Relaxed structures from a DFT study of interstitial C at the metastable form of the coincidence interface of Al3Sc(111) with N-terminated wurtzite AlN(000-1)

They can include metastable forms and reference structures, such as a clean host or a free molecule. Learned potentials proposed many of the starting structures, and made any amorphous part.

A slab (Al133N52Sc27, net moment 6.4 μB), relaxed in r2SCAN with the first 42 atoms held:
212
Lattice="11.5584 0 0 -5.7792 10.0099 0 0 0 37.69" pbc="T T F"
N 8.051 0.807 13.53
N -0.331 1.564 13.531
Al 9.42 2.101 13.467
N 8.975 3.933 13.534
N 4.977 0.054 13.588
N 2.796 2.352 13.649
N 5.889 3.166 13.575
N 0.543 4.616 13.584
N 3.635 5.432 13.571
N -1.694 6.969 13.589
N 1.389 7.705 13.645
N 4.478 8.525 13.577
N -3.926 9.286 13.589
N 6.724 6.248 13.651
Al 3.196 0.533 14.184
Al 6.301 1.373 14.181
Al 0.986 2.839 14.209
Al 4.128 3.683 14.192
Al 7.207 4.435 14.203
Al -1.216 5.163 14.187
Al 1.875 5.885 14.189
Al 4.902 6.737 14.185
Al -3.457 7.501 14.184
Al -0.384 8.271 14.18
Al 2.717 9.033 14.196
Al 5.828 9.775 14.185
Al -2.169 7.077 16.733
Al -3.611 9.604 16.727
Al -0.705 9.588 16.729
Al 6.504 2.029 16.802
Al 0.692 2.117 16.83
Sc 3.564 2.085 16.826
Al 5.026 4.549 16.766
Al 7.94 4.536 16.832
Al -0.761 4.61 16.803
Al 2.16 4.64 16.764
Sc 6.538 7.043 16.824
Sc 0.753 7.132 16.829
Al 3.672 7.075 16.76
Al 2.222 9.6 16.828
Al 5.111 9.616 16.797
Sc 9.395 2.08 16.916
N 3.197 0.56 6.543
N 4.081 3.641 6.535
N 1.849 5.937 6.541
N 4.965 6.726 6.502
N -3.476 7.491 6.543
N -0.372 8.258 6.521
N 6.308 1.322 6.554
N 0.954 2.856 6.592
N 7.194 4.409 6.556
N -1.257 5.18 6.567
N 2.743 9.027 6.561
N 5.852 9.805 6.618
Al 5.026 0.026 6.837
N 9.418 2.099 6.816
Al -1.645 6.962 6.844
Al 4.572 8.498 6.846
Al 8.044 0.843 6.875
Al -0.34 1.572 6.861
Al 2.69 2.372 6.865
Al 5.874 3.063 6.859
Al 9.017 3.919 6.877
Al 0.475 4.614 6.851
Al 3.677 5.483 6.854
Al 6.685 6.227 6.853
Al 1.35 7.754 6.86
Al -3.972 9.305 6.879
N 4.938 0.047 8.812
Al 9.409 2.093 8.835
N 2.8 2.338 8.799
N 5.852 3.176 8.799
N 0.547 4.694 8.817
N 3.613 5.411 8.801
N 6.763 6.225 8.794
N -1.725 6.995 8.816
N 1.422 7.725 8.798
N 4.479 8.504 8.818
N -3.885 9.273 8.816
N 8.06 0.767 8.89
N 8.932 3.927 8.89
N -0.351 1.591 8.968
Al 6.275 1.336 9.184
Al 0.999 2.885 9.186
Al -1.245 5.202 9.196
Al 4.957 6.719 9.204
Al -0.378 8.264 9.207
Al 5.85 9.776 9.173
Al 3.201 0.551 9.297
Al 4.082 3.639 9.289
Al 7.175 4.444 9.291
Al 1.856 5.946 9.293
Al -3.468 7.489 9.296
Al 2.735 8.998 9.297
N 6.266 1.353 11.15
N 3.183 0.56 11.219
N 1.027 2.88 11.163
N 4.085 3.642 11.205
N 7.165 4.452 11.203
N -1.225 5.2 11.16
N 1.861 5.949 11.211
N 4.964 6.714 11.17
N -3.479 7.484 11.22
N -0.361 8.263 11.181
N 2.719 8.991 11.211
N 5.865 9.748 11.152
Al 8.03 0.79 11.545
Al -0.317 1.567 11.458
N 9.405 2.106 11.456
Al 4.971 0.05 11.641
Al 8.966 3.957 11.552
Al 0.534 4.645 11.644
Al -1.687 6.975 11.644
Al 4.513 8.511 11.639
Al 2.766 2.359 11.68
Al 5.865 3.14 11.658
Al 3.638 5.439 11.653
Al 6.725 6.234 11.682
Al 1.392 7.724 11.68
Al -3.935 9.283 11.658
Sc 0.757 0.441 19.227
Al 3.627 0.398 19.17
Sc 6.516 0.378 19.221
Al 9.42 0.395 19.204
Al -0.712 2.944 19.206
Al 2.159 2.945 19.174
Al 5.07 2.906 19.155
Al 7.926 2.907 19.206
Sc -2.197 5.431 19.223
Al 0.717 5.419 19.154
Sc 3.619 5.42 19.227
Al 6.493 5.392 19.174
Al -3.596 7.937 19.171
Al -0.732 7.923 19.171
Al 2.206 7.92 19.173
Al 5.073 7.933 19.152
Al -0.703 1.249 21.567
Al 5.065 1.241 21.562
Al 7.952 1.24 21.564
Al 2.18 1.252 21.567
Sc 6.502 3.746 21.553
Al -2.164 3.76 21.566
Sc 0.732 3.761 21.551
Al 3.619 3.755 21.567
Al 5.066 6.247 21.564
Al -3.609 6.255 21.56
Al -0.718 6.258 21.554
Al 2.183 6.253 21.56
Sc 3.632 8.749 21.55
Al -5.038 8.761 21.562
Sc -2.158 8.755 21.551
Al 0.733 8.753 21.559
Al 0.735 2.078 23.924
Sc 3.625 2.081 23.949
Al 6.51 2.08 23.919
Sc 9.402 2.083 23.93
Al -0.712 4.587 23.922
Al 2.178 4.587 23.921
Al 5.073 4.581 23.924
Al 7.956 4.582 23.921
Al -2.157 7.093 23.927
Sc 0.728 7.088 23.93
Al 3.629 7.08 23.913
Sc 6.519 7.085 23.936
Al -3.592 9.588 23.933
Al -0.719 9.586 23.926
Al 2.172 9.59 23.915
Al 5.076 9.589 23.922
Sc 0.735 0.41 26.294
Al 3.629 0.402 26.336
Sc 6.508 0.413 26.254
Al 9.397 0.431 26.285
Al -0.714 2.92 26.288
Al 2.177 2.916 26.302
Al 5.083 2.91 26.309
Al 7.958 2.918 26.3
Sc -2.149 5.424 26.26
Al 0.731 5.429 26.302
Sc 3.641 5.419 26.276
Al 6.526 5.417 26.312
Al -3.581 7.93 26.321
Al -0.718 7.922 26.332
Al 2.158 7.915 26.274
Al 5.081 7.921 26.281
Al 8.018 1.272 28.635
Al 9.37 3.743 28.604
Sc 0.714 3.761 28.647
Al 2.245 6.202 28.601
Sc 3.606 8.737 28.569
Al -0.701 1.234 28.67
Al 2.146 1.239 28.692
Al 5.15 1.196 28.748
Sc 6.488 3.737 28.69
Al 3.633 3.763 28.666
Al -3.575 6.246 28.679
Al 5.079 6.245 28.691
Al -0.73 6.269 28.714
Al 0.735 8.715 28.652
Al -5.047 8.773 28.716
Sc -2.179 8.779 28.807
Al 0.965 7.032 30.805
Al 9.548 2.246 30.913
Al 0.753 2.09 31.035
Sc 3.625 2.087 30.968
Al 2.275 4.604 31.002
Al 8.296 4.693 30.996
Al 3.686 7.122 31.034
Sc 6.64 7.062 31.044
Al 5.017 9.644 31.042
Sc 2.034 9.779 31.049
Al 4.961 4.712 31.09
Al -3.845 9.746 31.151

A slab (Al133CN52Sc27, net moment 0.2 μB), relaxed in r2SCAN with the first 42 atoms held:
213
Lattice="11.5584 0 0 -5.7792 10.0099 0 0 0 37.69" pbc="T T F"
N 8.051 0.807 13.53
N -0.331 1.564 13.531
Al 9.42 2.101 13.467
N 8.975 3.933 13.534
N 4.977 0.054 13.588
N 2.796 2.352 13.649
N 5.889 3.166 13.575
N 0.543 4.616 13.584
N 3.635 5.432 13.571
N -1.694 6.969 13.589
N 1.389 7.705 13.645
N 4.478 8.525 13.577
N -3.926 9.286 13.589
N 6.724 6.248 13.651
Al 3.196 0.533 14.184
Al 6.301 1.373 14.181
Al 0.986 2.839 14.209
Al 4.128 3.683 14.192
Al 7.207 4.435 14.203
Al -1.216 5.163 14.187
Al 1.875 5.885 14.189
Al 4.902 6.737 14.185
Al -3.457 7.501 14.184
Al -0.384 8.271 14.18
Al 2.717 9.033 14.196
Al 5.828 9.775 14.185
Al -2.169 7.077 16.733
Al -3.611 9.604 16.727
Al -0.705 9.588 16.729
Al 6.504 2.029 16.802
Al 0.692 2.117 16.83
Sc 3.564 2.085 16.826
Al 5.026 4.549 16.766
Al 7.94 4.536 16.832
Al -0.761 4.61 16.803
Al 2.16 4.64 16.764
Sc 6.538 7.043 16.824
Sc 0.753 7.132 16.829
Al 3.672 7.075 16.76
Al 2.222 9.6 16.828
Al 5.111 9.616 16.797
Sc 9.395 2.08 16.916
C 7.609 2.519 6.229
N 7.285 3.846 6.295
N 6.581 1.543 6.425
N 8.944 2.154 6.38
N 3.227 0.606 6.529
N 3.994 3.667 6.526
N 4.964 6.7 6.544
N -3.441 7.521 6.521
N -0.335 8.3 6.543
N 0.908 2.866 6.575
N 1.841 5.933 6.581
N -1.24 5.23 6.672
N 2.769 8.933 6.655
N 5.852 9.773 6.661
Al 5.014 0.019 6.832
Al 2.685 2.438 6.843
Al -1.675 7.028 6.845
Al -0.234 1.521 6.913
Al 5.647 3.176 6.933
Al 0.484 4.631 6.886
Al 3.664 5.437 6.865
Al 6.706 6.468 6.875
Al 1.391 7.755 6.887
Al 4.53 8.474 6.875
Al -3.929 9.271 6.861
Al 8.139 0.592 7.036
Al 9.07 3.991 6.951
N 4.999 0.123 8.752
N -0.447 1.608 8.841
N 2.743 2.321 8.814
N 5.845 3.153 8.829
N 3.606 5.438 8.848
N 6.777 6.166 8.757
N -3.869 9.309 8.828
N 8.084 0.807 8.939
N 8.951 3.879 8.879
N 0.561 4.677 8.853
N -1.692 7.022 8.858
N 1.399 7.698 8.858
N 4.541 8.475 8.889
Al 0.97 2.873 9.191
Al 4.039 3.641 9.238
Al -1.225 5.224 9.163
Al 4.972 6.688 9.223
Al -3.455 7.495 9.22
Al -0.358 8.284 9.204
Al 2.76 8.95 9.232
Al 5.863 9.777 9.151
Al 3.209 0.573 9.289
Al 6.295 1.374 9.296
Al 7.176 4.418 9.296
Al 1.856 5.941 9.321
Al 9.392 2.106 9.362
N 5.875 9.777 11.148
N 3.205 0.559 11.215
N 6.272 1.351 11.2
N 1.005 2.857 11.166
N 4.077 3.636 11.192
N 7.173 4.447 11.205
N -1.228 5.203 11.158
N 1.857 5.939 11.24
N 4.981 6.701 11.19
N -3.487 7.482 11.189
N -0.361 8.292 11.187
N 2.727 8.982 11.195
N 9.415 2.104 11.365
Al 8.011 0.736 11.584
Al -0.26 1.545 11.587
Al 8.963 4.011 11.596
Al 0.53 4.645 11.639
Al 3.64 5.433 11.644
Al -1.69 6.991 11.609
Al 4.523 8.504 11.607
Al -3.921 9.277 11.632
Al 4.966 0.05 11.675
Al 2.771 2.357 11.664
Al 5.849 3.153 11.664
Al 6.734 6.239 11.684
Al 1.392 7.721 11.66
Sc 0.758 0.44 19.227
Al 3.627 0.398 19.17
Sc 6.515 0.378 19.22
Al 9.421 0.395 19.202
Al -0.713 2.943 19.204
Al 2.159 2.945 19.173
Al 5.07 2.906 19.156
Al 7.928 2.907 19.204
Sc -2.196 5.431 19.223
Al 0.718 5.42 19.154
Sc 3.62 5.42 19.226
Al 6.493 5.392 19.173
Al -3.596 7.936 19.171
Al -0.731 7.923 19.171
Al 2.206 7.921 19.173
Al 5.074 7.932 19.153
Sc 0.732 3.76 21.55
Sc 3.632 8.749 21.549
Al -0.703 1.249 21.567
Al 5.065 1.241 21.562
Al 7.952 1.24 21.564
Al 2.18 1.252 21.567
Sc 6.503 3.746 21.552
Al -2.164 3.76 21.566
Al 3.619 3.755 21.566
Al 5.066 6.247 21.564
Al -3.608 6.255 21.56
Al -0.718 6.258 21.554
Al 2.183 6.253 21.559
Al -5.038 8.76 21.562
Sc -2.158 8.755 21.551
Al 0.733 8.753 21.559
Al 0.735 2.078 23.923
Sc 3.626 2.081 23.949
Al 6.511 2.079 23.919
Sc 9.402 2.083 23.93
Al -0.712 4.587 23.921
Al 2.178 4.587 23.92
Al 5.074 4.581 23.923
Al 7.956 4.582 23.921
Al -2.156 7.092 23.926
Sc 0.729 7.088 23.929
Al 3.629 7.08 23.913
Sc 6.52 7.085 23.935
Al -3.592 9.588 23.932
Al -0.718 9.586 23.925
Al 2.172 9.591 23.914
Al 5.076 9.589 23.921
Sc 0.735 0.41 26.294
Al 3.63 0.402 26.336
Sc 6.508 0.413 26.254
Al 9.397 0.431 26.285
Al -0.714 2.92 26.288
Al 2.177 2.916 26.302
Al 5.083 2.91 26.309
Al 7.958 2.918 26.3
Sc -2.149 5.424 26.259
Al 0.731 5.429 26.301
Sc 3.641 5.419 26.276
Al 6.527 5.417 26.312
Al -3.581 7.93 26.321
Al -0.717 7.922 26.332
Al 2.158 7.915 26.274
Al 5.081 7.92 26.28
Al 8.019 1.272 28.634
Al 9.37 3.743 28.604
Sc 0.714 3.761 28.646
Al 2.245 6.202 28.6
Sc 3.607 8.737 28.568
Al -0.701 1.234 28.67
Al 2.146 1.239 28.692
Al 5.15 1.196 28.748
Sc 6.488 3.737 28.689
Al 3.633 3.763 28.665
Al -3.575 6.246 28.678
Al 5.08 6.245 28.69
Al -0.73 6.269 28.713
Al 0.736 8.714 28.651
Al -5.047 8.773 28.716
Sc -2.179 8.779 28.806
Al 0.965 7.032 30.805
Al 9.548 2.246 30.912
Al 0.753 2.09 31.035
Sc 3.625 2.087 30.968
Al 2.275 4.604 31.002
Al 8.296 4.693 30.996
Al 3.686 7.122 31.033
Sc 6.64 7.061 31.044
Al 5.017 9.644 31.041
Sc 2.033 9.78 31.048
Al 4.961 4.712 31.089
Al -3.845 9.746 31.151

A slab (Al133N52Sc27, net moment 6.5 μB), relaxed in r2SCAN with the first 42 atoms held:
212
Lattice="11.5584 0 0 -5.7792 10.0099 0 0 0 37.69" pbc="T T F"
N 8.051 0.807 13.53
N -0.331 1.564 13.531
Al 9.42 2.101 13.467
N 8.975 3.933 13.534
N 4.977 0.054 13.588
N 2.796 2.352 13.649
N 5.889 3.166 13.575
N 0.543 4.616 13.584
N 3.635 5.432 13.571
N -1.694 6.969 13.589
N 1.389 7.705 13.645
N 4.478 8.525 13.577
N -3.926 9.286 13.589
N 6.724 6.248 13.651
Al 3.196 0.533 14.184
Al 6.301 1.373 14.181
Al 0.986 2.839 14.209
Al 4.128 3.683 14.192
Al 7.207 4.435 14.203
Al -1.216 5.163 14.187
Al 1.875 5.885 14.189
Al 4.902 6.737 14.185
Al -3.457 7.501 14.184
Al -0.384 8.271 14.18
Al 2.717 9.033 14.196
Al 5.828 9.775 14.185
Al -2.169 7.077 16.733
Al -3.611 9.604 16.727
Al -0.705 9.588 16.729
Al 6.504 2.029 16.802
Al 0.692 2.117 16.83
Sc 3.564 2.085 16.826
Al 5.026 4.549 16.766
Al 7.94 4.536 16.832
Al -0.761 4.61 16.803
Al 2.16 4.64 16.764
Sc 6.538 7.043 16.824
Sc 0.753 7.132 16.829
Al 3.672 7.075 16.76
Al 2.222 9.6 16.828
Al 5.111 9.616 16.797
Sc 9.395 2.08 16.916
N 4.083 3.646 6.546
N -0.367 8.259 6.538
N 3.189 0.568 6.559
N 6.304 1.336 6.603
N 9.417 2.108 6.65
N 0.965 2.865 6.632
N 7.199 4.41 6.646
N 1.847 5.949 6.568
N 4.966 6.731 6.564
N -3.47 7.498 6.562
N 2.735 9.042 6.635
N -1.261 5.175 6.7
N 5.845 9.812 6.668
Al 8.095 0.776 6.943
Al -0.318 1.58 6.922
Al 2.743 2.419 6.858
Al 5.841 3.186 6.866
Al 8.954 3.946 6.926
Al 0.482 4.625 6.893
Al 3.642 5.387 6.883
Al 6.764 6.164 6.887
Al -1.639 6.967 6.876
Al 1.391 7.798 6.86
Al 4.498 8.576 6.885
Al -3.976 9.308 6.894
Al -0.8 9.999 6.88
N 4.971 0.066 8.822
N 2.768 2.314 8.825
N 5.851 3.104 8.839
N 3.639 5.455 8.827
N 6.735 6.259 8.823
N -1.736 7.007 8.846
N 1.392 7.704 8.831
N -3.871 9.281 8.831
N 8.073 0.842 8.91
N -0.403 1.599 8.93
N 8.977 3.859 8.936
N 0.579 4.682 8.855
N 4.52 8.47 8.851
Al -1.23 5.194 9.143
Al 0.995 2.872 9.196
Al 4.077 3.626 9.213
Al 7.176 4.419 9.164
Al -0.373 8.256 9.226
Al 2.734 8.99 9.176
Al 5.859 9.773 9.154
Al 3.205 0.559 9.308
Al 6.279 1.347 9.3
Al 1.867 5.954 9.311
Al 4.966 6.721 9.312
Al -3.476 7.498 9.315
Al 9.408 2.099 9.363
N 3.192 0.554 11.228
N 6.269 1.339 11.209
N 1.019 2.866 11.176
N 4.082 3.644 11.18
N 7.165 4.455 11.162
N -1.221 5.204 11.154
N 1.866 5.944 11.228
N 4.965 6.714 11.226
N -3.479 7.484 11.233
N -0.363 8.269 11.194
N 2.722 8.994 11.166
N 5.872 9.758 11.151
N 9.412 2.093 11.378
Al 8.952 4.003 11.548
Al 8.008 0.742 11.59
Al -0.262 1.547 11.556
Al 5.861 3.157 11.639
Al 0.533 4.647 11.636
Al -1.684 6.974 11.638
Al 4.507 8.517 11.631
Al 4.963 0.04 11.668
Al 2.778 2.362 11.664
Al 3.637 5.426 11.659
Al 6.732 6.224 11.681
Al 1.399 7.724 11.659
Al -3.927 9.278 11.66
Sc 0.757 0.44 19.227
Al 3.627 0.398 19.17
Sc 6.515 0.378 19.221
Al 9.42 0.395 19.203
Al -0.712 2.943 19.204
Al 2.159 2.945 19.174
Al 5.07 2.906 19.156
Al 7.927 2.907 19.205
Sc -2.196 5.431 19.223
Al 0.718 5.42 19.154
Sc 3.62 5.42 19.227
Al 6.493 5.392 19.173
Al -3.596 7.936 19.171
Al -0.731 7.923 19.171
Al 2.206 7.92 19.173
Al 5.074 7.932 19.153
Sc 3.632 8.749 21.549
Al -0.703 1.249 21.567
Al 5.065 1.241 21.562
Al 7.952 1.24 21.564
Al 2.18 1.252 21.567
Sc 6.503 3.746 21.552
Al -2.164 3.76 21.566
Sc 0.732 3.761 21.55
Al 3.619 3.755 21.566
Al 5.066 6.247 21.564
Al -3.608 6.255 21.56
Al -0.718 6.258 21.554
Al 2.183 6.253 21.559
Al -5.038 8.76 21.562
Sc -2.158 8.755 21.551
Al 0.733 8.753 21.559
Al 0.735 2.078 23.923
Sc 3.626 2.081 23.949
Al 6.51 2.08 23.919
Sc 9.402 2.084 23.93
Al -0.712 4.587 23.922
Al 2.178 4.587 23.92
Al 5.073 4.581 23.923
Al 7.956 4.582 23.921
Al -2.157 7.093 23.926
Sc 0.729 7.088 23.929
Al 3.629 7.08 23.913
Sc 6.519 7.085 23.935
Al -3.592 9.588 23.932
Al -0.718 9.586 23.926
Al 2.172 9.591 23.914
Al 5.076 9.589 23.921
Sc 0.735 0.41 26.294
Al 3.63 0.402 26.336
Sc 6.508 0.413 26.254
Al 9.397 0.431 26.285
Al -0.714 2.92 26.288
Al 2.177 2.916 26.302
Al 5.083 2.91 26.309
Al 7.958 2.918 26.3
Sc -2.149 5.424 26.26
Al 0.731 5.429 26.302
Sc 3.641 5.419 26.276
Al 6.526 5.418 26.312
Al -3.581 7.93 26.321
Al -0.717 7.922 26.332
Al 2.158 7.915 26.274
Al 5.081 7.921 26.28
Al 8.019 1.272 28.634
Al 9.37 3.743 28.605
Sc 0.714 3.761 28.647
Al 2.245 6.202 28.6
Sc 3.606 8.737 28.568
Al -0.701 1.234 28.67
Al 2.146 1.239 28.692
Al 5.15 1.196 28.748
Sc 6.488 3.736 28.689
Al 3.633 3.763 28.665
Al -3.574 6.245 28.679
Al 5.08 6.246 28.69
Al -0.73 6.269 28.713
Al 0.736 8.714 28.651
Al -5.047 8.773 28.716
Sc -2.179 8.778 28.807
Al 0.965 7.032 30.805
Al 9.548 2.246 30.913
Al 0.753 2.091 31.036
Sc 3.624 2.087 30.968
Al 2.276 4.604 31.002
Al 8.29 4.69 30.998
Al 3.686 7.122 31.033
Sc 6.64 7.062 31.044
Al 5.016 9.644 31.042
Sc 2.032 9.78 31.048
Al 4.962 4.712 31.089
Al -3.846 9.747 31.151

A slab (Al133CN52Sc27, net moment 7.1 μB), relaxed in r2SCAN with the first 42 atoms held:
213
Lattice="11.5584 0 0 -5.7792 10.0099 0 0 0 37.69" pbc="T T F"
N 8.051 0.807 13.53
N -0.331 1.564 13.531
Al 9.42 2.101 13.467
N 8.975 3.933 13.534
N 4.977 0.054 13.588
N 2.796 2.352 13.649
N 5.889 3.166 13.575
N 0.543 4.616 13.584
N 3.635 5.432 13.571
N -1.694 6.969 13.589
N 1.389 7.705 13.645
N 4.478 8.525 13.577
N -3.926 9.286 13.589
N 6.724 6.248 13.651
Al 3.196 0.533 14.184
Al 6.301 1.373 14.181
Al 0.986 2.839 14.209
Al 4.128 3.683 14.192
Al 7.207 4.435 14.203
Al -1.216 5.163 14.187
Al 1.875 5.885 14.189
Al 4.902 6.737 14.185
Al -3.457 7.501 14.184
Al -0.384 8.271 14.18
Al 2.717 9.033 14.196
Al 5.828 9.775 14.185
Al -2.169 7.077 16.733
Al -3.611 9.604 16.727
Al -0.705 9.588 16.729
Al 6.504 2.029 16.802
Al 0.692 2.117 16.83
Sc 3.564 2.085 16.826
Al 5.026 4.549 16.766
Al 7.94 4.536 16.832
Al -0.761 4.61 16.803
Al 2.16 4.64 16.764
Sc 6.538 7.043 16.824
Sc 0.753 7.132 16.829
Al 3.672 7.075 16.76
Al 2.222 9.6 16.828
Al 5.111 9.616 16.797
Sc 9.395 2.08 16.916
N 3.197 0.56 6.543
N 4.081 3.641 6.535
N 1.849 5.937 6.542
N 4.965 6.726 6.502
N -3.476 7.491 6.544
N -0.372 8.258 6.521
N 6.308 1.322 6.555
N 0.954 2.856 6.592
N 7.194 4.409 6.555
N -1.257 5.18 6.567
N 2.743 9.027 6.561
N 5.852 9.805 6.618
Al 5.027 0.025 6.837
N 9.418 2.099 6.816
Al -1.644 6.962 6.844
Al 4.573 8.498 6.846
Al 8.044 0.843 6.875
Al -0.34 1.572 6.861
Al 2.69 2.372 6.865
Al 5.874 3.063 6.859
Al 9.017 3.919 6.877
Al 0.475 4.614 6.851
Al 3.677 5.483 6.854
Al 6.685 6.227 6.853
Al 1.35 7.754 6.86
Al -3.972 9.305 6.879
N 4.938 0.047 8.812
Al 9.409 2.093 8.835
N 2.799 2.338 8.8
N 5.852 3.176 8.799
N 0.547 4.694 8.817
N 3.613 5.412 8.801
N 6.763 6.225 8.794
N -1.725 6.995 8.816
N 1.422 7.725 8.798
N 4.479 8.504 8.818
N -3.885 9.273 8.816
N 8.06 0.766 8.89
N 8.932 3.927 8.89
N -0.351 1.591 8.968
Al 6.275 1.336 9.184
Al 0.999 2.884 9.187
Al -1.245 5.202 9.196
Al 4.957 6.719 9.204
Al -0.378 8.264 9.207
Al 5.85 9.776 9.173
Al 3.201 0.551 9.297
Al 4.082 3.639 9.289
Al 7.175 4.444 9.291
Al 1.856 5.946 9.293
Al -3.467 7.489 9.296
Al 2.735 8.998 9.297
N 6.266 1.353 11.15
N 3.184 0.56 11.219
N 1.027 2.88 11.163
N 4.085 3.642 11.205
N 7.165 4.452 11.204
N -1.225 5.2 11.16
N 1.861 5.949 11.211
N 4.964 6.714 11.17
N -3.479 7.484 11.22
N -0.361 8.263 11.181
N 2.719 8.991 11.211
N 5.865 9.748 11.152
Al 8.03 0.79 11.545
Al -0.317 1.567 11.459
N 9.405 2.106 11.456
Al 4.971 0.05 11.641
Al 8.966 3.957 11.553
Al 0.534 4.646 11.644
Al -1.687 6.975 11.644
Al 4.513 8.511 11.639
Al 2.766 2.359 11.68
Al 5.865 3.14 11.658
Al 3.638 5.439 11.653
Al 6.725 6.234 11.682
Al 1.392 7.724 11.68
Al -3.935 9.283 11.658
Sc 0.755 0.441 19.225
Al 3.626 0.399 19.169
Sc 6.516 0.377 19.223
Al 9.419 0.397 19.203
Al -0.712 2.946 19.204
Al 2.158 2.946 19.173
Al 5.07 2.906 19.153
Al 7.927 2.908 19.204
Sc -2.196 5.432 19.227
Al 0.717 5.42 19.155
Sc 3.619 5.421 19.227
Al 6.494 5.392 19.173
Al -3.594 7.937 19.17
Al -0.733 7.923 19.171
Al 2.205 7.92 19.174
Al 5.072 7.933 19.151
Sc 3.628 8.75 21.548
Al 5.065 1.242 21.554
Al 7.951 1.241 21.564
Al -0.703 1.251 21.564
Al 2.178 1.254 21.557
Sc 6.503 3.746 21.55
Al -2.164 3.764 21.569
Sc 0.73 3.764 21.553
Al 3.617 3.756 21.56
Al 5.064 6.248 21.565
Al -3.604 6.254 21.566
Al -0.722 6.259 21.569
Al 2.179 6.255 21.566
Al 0.731 8.748 21.564
Al -5.04 8.755 21.555
Sc -2.158 8.757 21.552
Al 0.735 2.09 23.923
Sc 3.619 2.079 23.92
Al 6.508 2.084 23.917
Sc 9.404 2.084 23.924
Al -0.721 4.594 23.94
Al 2.172 4.59 23.92
Al 5.067 4.59 23.917
Al 7.962 4.597 23.925
Al -2.158 7.093 23.949
Al 3.622 7.09 23.916
Sc 6.516 7.089 23.932
Al -3.593 9.581 23.921
Al -0.72 9.584 23.932
Al 2.17 9.591 23.918
Al 5.074 9.583 23.911
Sc 0.727 7.092 23.953
Al 9.428 0.396 26.246
Sc 0.751 0.394 26.264
Al 3.622 0.393 26.303
Sc 6.509 0.427 26.268
Al -0.722 2.896 26.296
Al 2.174 2.917 26.279
Al 5.049 2.918 26.262
Al 7.96 2.928 26.255
Sc -2.158 5.412 26.344
Al 0.717 5.431 26.321
Sc 3.619 5.431 26.271
Al 6.514 5.425 26.292
Al -3.582 7.911 26.33
Al 2.162 7.935 26.308
Al 5.07 7.919 26.288
Al -0.719 7.926 26.368
Al 8.127 1.336 28.476
Al -0.629 1.193 28.589
Al 4.984 1.268 28.604
Sc 6.479 3.696 28.615
Sc 0.709 3.757 28.644
Al 3.6 3.784 28.642
Al 2.223 6.232 28.618
Sc 3.588 8.775 28.643
Al 2.139 1.24 28.668
Al 9.388 3.752 28.732
Al -3.568 6.237 28.743
Al 5.062 6.244 28.663
Al -5.052 8.758 28.688
Al 0.714 8.824 28.743
Al -0.717 6.278 28.827
Sc -2.185 8.785 28.812
C 8.102 2.731 30.061
Sc 6.791 1.107 30.819
Al 0.993 7.143 30.827
Al 9.758 1.998 30.894
Sc 3.638 2.06 30.956
Al 2.257 4.616 30.989
Al 3.71 7.034 31.02
Sc 6.579 7.06 31.028
Al 0.787 2.12 31.073
Al 7.726 4.43 31.125
Al 4.945 4.644 31.082
Al 5.045 9.567 31.058
Al -3.842 9.735 31.159
